Relaxed crystal structures

CsCrI3 (Pbcn), relaxed in r2SCAN+rVV10:
{"group": "Pbcn", "cell": {"a": 8.116, "b": 13.857, "c": 6.882}, "sites": [["Cs", "4c", 0, 0.3348, 0.25], ["Cr", "4a", 0, 0, 0], ["I", "4c", 0, 0.8403, 0.25], ["I", "8d", 0.2492, 0.0848, 0.2162]]}

Cs2CrCl4 (Cmce), relaxed in r2SCAN+rVV10:
{"group": "Cmce", "cell": {"a": 16.455, "b": 7.253, "c": 7.253}, "sites": [["Cr", "4a", 0, 0, 0], ["Cs", "8d", 0.3576, 0, 0], ["Cl", "8d", 0.1476, 0, 0], ["Cl", "8f", 0, 0.2339, 0.2339]]}

Cs2CrCl4 (Cmce), relaxed in PBE+U:
{"group": "Cmce", "cell": {"a": 16.646, "b": 7.585, "c": 7.586}, "sites": [["Cr", "4a", 0, 0, 0], ["Cs", "8d", 0.3602, 0, 0], ["Cl", "8d", 0.147, 0, 0], ["Cl", "8f", 0, 0.2249, 0.2249]]}

CsCr2F6 (Imma), relaxed in r2SCAN+rVV10:
{"group": "Imma", "cell": {"a": 7.204, "b": 7.445, "c": 10.521}, "sites": [["Cs", "4e", 0, 0.25, 0.6253], ["Cr", "4a", 0, 0, 0], ["Cr", "4c", 0.25, 0.25, 0.25], ["F", "4e", 0, 0.25, 0.937], ["F", "4e", 0, 0.25, 0.319], ["F", "16j", 0.1936, 0.0525, 0.1231]]}

CsCuCrF6 (Imma), relaxed in r2SCAN+rVV10:
{"group": "Imma", "cell": {"a": 7.349, "b": 7.024, "c": 10.438}, "sites": [["Cs", "4e", 0, 0.25, 0.628], ["Cu", "4a", 0, 0, 0], ["Cr", "4c", 0.25, 0.25, 0.25], ["F", "4e", 0, 0.25, 0.9338], ["F", "4e", 0, 0.25, 0.3063], ["F", "16j", 0.2065, 0.0568, 0.1279]]}

CsAgCrF6 (Imma), relaxed in r2SCAN+rVV10:
{"group": "Imma", "cell": {"a": 7.408, "b": 7.587, "c": 10.171}, "sites": [["Cs", "4e", 0, 0.25, 0.6079], ["Ag", "4a", 0, 0, 0], ["Cr", "4c", 0.25, 0.25, 0.25], ["F", "4e", 0, 0.25, 0.9087], ["F", "4e", 0, 0.25, 0.21], ["F", "16j", 0.2747, 0.0777, 0.1226]]}

CsCrF3 (P3121), relaxed in r2SCAN+rVV10:
{"group": "P3_121", "cell": {"a": 6.093, "c": 7.5}, "sites": [["Cs", "3b", 0.3437, 0, "5/6"], ["Cr", "3a", 0.3126, 0, "1/3"], ["F", "3b", 0.8509, 0, "5/6"], ["F", "6c", 0.1406, 0.6131, 0.5143]]}

CsCrCl2F (I4/mcm), relaxed in r2SCAN+rVV10:
{"group": "I4/mcm", "cell": {"a": 7.707, "c": 7.969}, "sites": [["Cs", "4a", 0, 0, 0.25], ["Cr", "4d", 0, 0.5, 0], ["F", "4b", 0, 0.5, 0.25], ["Cl", "8h", 0.2191, 0.7191, 0]]}

CsCrBr2Cl (P4/mmm), relaxed in r2SCAN+rVV10:
{"group": "P4/mmm", "cell": {"a": 5.304, "c": 4.984}, "sites": [["Cs", "1a", 0, 0, 0], ["Cr", "1d", 0.5, 0.5, 0.5], ["Br", "2e", 0, 0.5, 0.5], ["Cl", "1c", 0.5, 0.5, 0]]}

CsFeCrF7 (P21), relaxed in r2SCAN+rVV10:
{"group": "P2_1", "cell": {"a": 5.302, "b": 5.33, "c": 10.294, "beta": 90.02}, "sites": [["Cs", "2a", 0.2689, 0.5, -0.0005], ["Fe", "2a", 0.2463, 0.0086, 0.3187], ["Cr", "2a", 0.7479, 0.509, 0.3184], ["F", "2a", 0.325, 0.0235, 0.5003], ["F", "2a", 0.2037, -0.002, 0.1381], ["F", "2a", 0.7987, 0.4974, 0.1399], ["F", "2a", 0.4495, 0.3133, 0.2909], ["F", "2a", 0.5537, 0.8068, 0.2912], ["F", "2a", 0.0456, 0.7061, 0.3431], ["F", "2a", 0.9437, 0.2115, 0.3425]]}

CsFeCrF7 (P21), relaxed in r2SCAN+U:
{"group": "P2_1", "cell": {"a": 5.362, "b": 5.381, "c": 10.406, "beta": 90.02}, "sites": [["Cs", "2a", 0.2642, 0.5, -0.0002], ["Fe", "2a", 0.2474, 0.0068, 0.3184], ["Cr", "2a", 0.7486, 0.507, 0.3179], ["F", "2a", 0.3098, 0.0176, 0.5002], ["F", "2a", 0.2123, -0.001, 0.1386], ["F", "2a", 0.789, 0.4986, 0.1399], ["F", "2a", 0.4541, 0.3067, 0.2956], ["F", "2a", 0.5491, 0.8011, 0.2958], ["F", "2a", 0.0427, 0.7083, 0.3372], ["F", "2a", 0.9491, 0.2131, 0.3369]]}
